Relaxed structures: P63/mmc MoTe2(0001) on R-3c TeO3(0001)

7 cells of MoTe2(0001) on 4 of TeO3(0001), with [41-50] along [11-20]; the film is strained by +4.1% and +4.1% in the plane and −2.6% along its normal. The learned potential PET-MAD placed the film on the substrate, for up to three pairs of terminations. DFT then relaxed up to 6 Å on each side of the interface, with the rest of the substrate held and the rest of the film rigid, and the same atoms of each slab alone.

The interface (28 Mo, 108 O and 92 Te atoms), relaxed in r2SCAN+rVV10:
228
Lattice="-4.883 8.4577 0 -4.883 -8.4577 0 0 0 60.48" pbc="T T F"
O -5.441 -2.262 7.096
O -3 1.966 7.096
O -4.532 -7.328 7.468
O -2.09 -3.1 7.468
O -3.167 -3.913 7.664
O -0.726 0.316 7.664
Te -4.752 -2.859 8.647
Te -7.468 1.417 8.63
Te -2.31 1.37 8.647
Te -5.026 5.646 8.63
O -5.571 -4.357 9.501
O -3.13 -0.128 9.501
O -8.053 -0.121 9.577
O -5.611 4.107 9.577
O -5.716 -1.55 9.717
O -5.755 1.49 9.656
O -3.275 2.679 9.717
O -3.314 5.719 9.656
O -5.696 -6.952 9.83
O -3.31 -5.697 9.762
O -3.254 -2.723 9.83
O -0.869 -1.468 9.762
Te -7.309 -1.466 10.81
Te -4.868 2.763 10.81
Te -4.872 -5.608 10.905
Te -2.43 -1.379 10.905
O -4.137 -7.037 11.943
O -6.47 -5.543 11.925
O -4.028 -4.254 11.928
O -6.589 -2.865 11.904
O -1.696 -2.809 11.943
O -8.908 -1.317 11.896
O -4.029 -1.314 11.925
O -6.467 -0.102 11.891
O -1.586 -0.026 11.928
O -4.148 1.364 11.904
O -6.467 2.912 11.896
O -4.025 4.127 11.891
Te -9.749 0 13.047
Te -4.9 -0.001 13.046
Te -7.307 4.229 13.047
Te -2.459 4.228 13.046
O -5.761 -4.119 14.133
O -3.319 -2.929 14.133
O -5.57 -1.41 14.133
O -8.202 0.11 14.133
O -3.319 0.11 14.133
O -5.761 1.299 14.133
O -0.877 1.299 14.133
O -8.011 2.819 14.133
O -3.128 2.819 14.133
O -5.761 4.339 14.133
O -3.319 5.528 14.133
O -5.57 7.048 14.133
Te -4.883 -2.819 15.219
Te -7.325 1.41 15.219
Te -2.442 1.41 15.219
Te -4.883 5.639 15.219
O -4.006 -6.938 16.306
O -4.197 -4.229 16.306
O -6.447 -2.709 16.306
O -1.564 -2.709 16.306
O -4.005 -1.52 16.306
O -6.638 0 16.306
O -1.755 0 16.306
O -4.005 1.52 16.306
O -6.447 2.709 16.306
O -1.564 2.709 16.306
O -4.197 4.229 16.306
O -4.006 6.938 16.306
Te -4.883 -5.638 17.393
Te -7.325 -1.41 17.393
Te -2.442 -1.41 17.393
Te -4.883 2.819 17.393
O -5.57 -7.048 18.48
O -3.319 -5.528 18.48
O -5.761 -4.339 18.48
O -8.011 -2.819 18.48
O -3.128 -2.819 18.48
O -5.761 -1.299 18.48
O -0.878 -1.299 18.48
O -8.202 -0.11 18.48
O -3.319 -0.11 18.48
O -5.57 1.41 18.48
O -3.319 2.93 18.48
O -5.761 4.119 18.48
Te -2.442 -4.229 19.566
Te -4.883 0 19.566
Te 0 0 19.566
Te -2.442 4.229 19.566
O -4.005 -4.119 20.653
O -6.447 -2.929 20.653
O -4.197 -1.41 20.653
O -6.447 0.11 20.653
O -1.564 0.11 20.653
O -8.889 1.299 20.653
O -4.005 1.299 20.653
O -6.638 2.819 20.653
O -1.755 2.819 20.653
O -4.005 4.339 20.653
O -6.447 5.528 20.653
O -4.197 7.048 20.653
Te -4.899 -2.819 21.746
Te -2.435 1.403 21.736
Te -7.311 1.417 21.762
Te -4.883 5.644 21.754
O -5.725 -6.987 22.797
O -5.601 -4.232 22.819
O -3.326 -2.749 22.833
O -5.752 -1.48 22.83
O -0.894 -1.512 22.837
O -3.201 -0.006 22.781
O -5.733 1.53 22.847
O -3.269 2.749 22.816
O -8.023 0.025 22.898
O -8.201 2.701 22.878
O -5.529 4.242 22.898
O -3.343 5.763 22.879
Te -4.927 -5.652 23.925
Te -2.499 -1.397 23.887
Te -7.313 -1.396 23.958
Te -4.789 2.817 23.951
O -6.482 -5.649 24.963
O -6.649 -2.759 25.028
O -1.756 -2.78 25.014
O -1.68 -0.097 24.959
O -4.151 1.376 25.006
O -6.383 2.893 25.008
O -4.076 -4.38 25.067
O -4.016 -1.39 25.078
O -4.205 -7.014 25.159
O -8.855 -1.306 25.172
O -6.498 -0.069 25.151
O -3.984 4.009 25.27
Te -7.246 4.217 26.048
Te -4.886 -0.005 26.138
Te -0.079 -0.005 26.116
Te -7.184 -4.246 26.244
O -5.73 1.93 27.446
O -6.02 5.373 27.483
O -5.719 -1.781 27.559
O -2.339 2.382 27.595
O -8.411 0.49 27.66
O -3.382 5.069 27.771
Te -4.904 5.268 29.029
Te -2.714 -0.697 29.089
Te -3.523 -4.194 29.233
Te -5.701 1.752 29.31
Te -6.176 -1.802 29.386
Te -2.227 2.843 29.448
Te -8.917 0.439 29.522
Mo -5.536 -3.9 30.942
Mo -8.487 -1.819 30.878
Mo -4.651 -0.151 30.917
Mo -4.421 3.403 30.912
Mo -2.16 -2.586 30.982
Mo -1.462 0.772 30.951
Mo -7.701 2.327 30.984
Te -6.271 -1.806 32.56
Te -9.019 0.428 32.596
Te -2.192 2.927 32.585
Te -5.645 1.743 32.705
Te -5.015 5.321 32.749
Te -3.554 -4.204 32.763
Te -2.771 -0.655 32.807
Te -5.616 -3.894 36.135
Te -2.128 -2.686 36.135
Te -8.406 -1.477 36.135
Te -4.918 -0.269 36.135
Te -1.43 0.939 36.135
Te -7.708 2.147 36.135
Te -4.22 3.356 36.135
Mo -3.523 -4.298 37.888
Mo -6.313 -1.882 37.888
Mo -2.825 -0.673 37.888
Mo -9.104 0.535 37.888
Mo -5.616 1.743 37.888
Mo -2.128 2.951 37.888
Mo -4.918 5.368 37.888
Te -5.614 -3.895 39.639
Te -2.126 -2.687 39.639
Te -8.404 -1.479 39.639
Te -4.916 -0.27 39.639
Te -1.428 0.938 39.639
Te -7.706 2.146 39.639
Te -4.218 3.354 39.639
Te -3.525 -4.298 43.07
Te -6.316 -1.881 43.07
Te -2.828 -0.673 43.07
Te -9.106 0.535 43.07
Te -5.618 1.743 43.07
Te -2.13 2.952 43.07
Te -4.92 5.368 43.07
Mo -5.617 -3.895 44.822
Mo -2.129 -2.686 44.822
Mo -8.407 -1.478 44.822
Mo -4.919 -0.27 44.822
Mo -1.431 0.938 44.822
Mo -7.71 2.147 44.822
Mo -4.222 3.355 44.822
Te -3.522 -4.3 46.575
Te -6.312 -1.883 46.575
Te -2.824 -0.675 46.575
Te -9.103 0.533 46.575
Te -5.615 1.741 46.575
Te -2.127 2.95 46.575
Te -4.917 5.366 46.575
Te -5.611 -3.894 49.945
Te -2.123 -2.686 49.945
Te -8.402 -1.478 49.945
Te -4.914 -0.269 49.945
Te -1.426 0.939 49.945
Te -7.704 2.147 49.945
Te -4.216 3.355 49.945
Mo -3.52 -4.299 51.691
Mo -6.31 -1.882 51.691
Mo -2.822 -0.674 51.691
Mo -9.1 0.534 51.691
Mo -5.612 1.743 51.691
Mo -2.124 2.951 51.691
Mo -4.915 5.367 51.691
Te -5.609 -3.895 53.437
Te -2.121 -2.687 53.437
Te -8.399 -1.478 53.437
Te -4.911 -0.27 53.437
Te -1.423 0.938 53.437
Te -7.701 2.146 53.437
Te -4.213 3.355 53.437

The strained slab of P63/mmc MoTe2(0001) alone (28 Mo and 56 Te atoms), relaxed in r2SCAN+rVV10:
84
Lattice="-4.883 8.4577 0 -4.883 -8.4577 0 0 0 38.4" pbc="T T F"
Te -3.398 -3.956 7.118
Te -6.189 -1.538 7.118
Te -2.701 -0.33 7.118
Te -8.979 0.878 7.119
Te -5.491 2.086 7.119
Te -2.003 3.294 7.119
Te -4.794 5.71 7.119
Mo -5.494 -3.55 8.865
Mo -2.006 -2.341 8.864
Mo -8.284 -1.134 8.865
Mo -4.796 0.075 8.865
Mo -1.308 1.283 8.865
Mo -7.587 2.491 8.865
Mo -4.099 3.699 8.866
Te -3.399 -3.953 10.611
Te -6.19 -1.536 10.611
Te -2.702 -0.329 10.611
Te -8.979 0.88 10.611
Te -5.492 2.087 10.611
Te -2.004 3.296 10.611
Te -4.795 5.713 10.611
Te -5.495 -3.547 13.981
Te -2.007 -2.339 13.981
Te -8.286 -1.131 13.981
Te -4.798 0.077 13.981
Te -1.31 1.286 13.981
Te -7.588 2.494 13.981
Te -4.1 3.702 13.981
Mo -3.403 -3.952 15.734
Mo -6.193 -1.535 15.734
Mo -2.705 -0.327 15.734
Mo -8.983 0.881 15.734
Mo -5.495 2.09 15.734
Mo -2.007 3.298 15.734
Mo -4.798 5.714 15.734
Te -5.493 -3.548 17.484
Te -2.005 -2.34 17.484
Te -8.284 -1.132 17.484
Te -4.796 0.076 17.484
Te -1.308 1.285 17.484
Te -7.586 2.493 17.484
Te -4.098 3.701 17.484
Te -3.405 -3.951 20.916
Te -6.195 -1.535 20.916
Te -2.708 -0.327 20.916
Te -8.986 0.882 20.916
Te -5.498 2.09 20.916
Te -2.01 3.298 20.916
Te -4.8 5.715 20.916
Mo -5.496 -3.548 22.668
Mo -2.009 -2.34 22.668
Mo -8.287 -1.131 22.668
Mo -4.799 0.077 22.668
Mo -1.311 1.285 22.668
Mo -7.589 2.493 22.668
Mo -4.101 3.701 22.668
Te -3.402 -3.953 24.42
Te -6.192 -1.537 24.42
Te -2.704 -0.328 24.42
Te -8.982 0.88 24.42
Te -5.494 2.088 24.42
Te -2.006 3.296 24.42
Te -4.797 5.713 24.42
Te -5.491 -3.548 27.79
Te -2.003 -2.339 27.79
Te -8.281 -1.131 27.79
Te -4.793 0.077 27.79
Te -1.305 1.285 27.79
Te -7.584 2.494 27.79
Te -4.096 3.702 27.79
Mo -3.399 -3.952 29.536
Mo -6.19 -1.535 29.536
Mo -2.702 -0.327 29.536
Mo -8.98 0.881 29.536
Mo -5.492 2.089 29.536
Mo -2.004 3.298 29.536
Mo -4.794 5.714 29.536
Te -5.488 -3.548 31.282
Te -2 -2.34 31.282
Te -8.278 -1.132 31.282
Te -4.791 0.077 31.282
Te -1.303 1.285 31.282
Te -7.581 2.493 31.282
Te -4.093 3.701 31.282
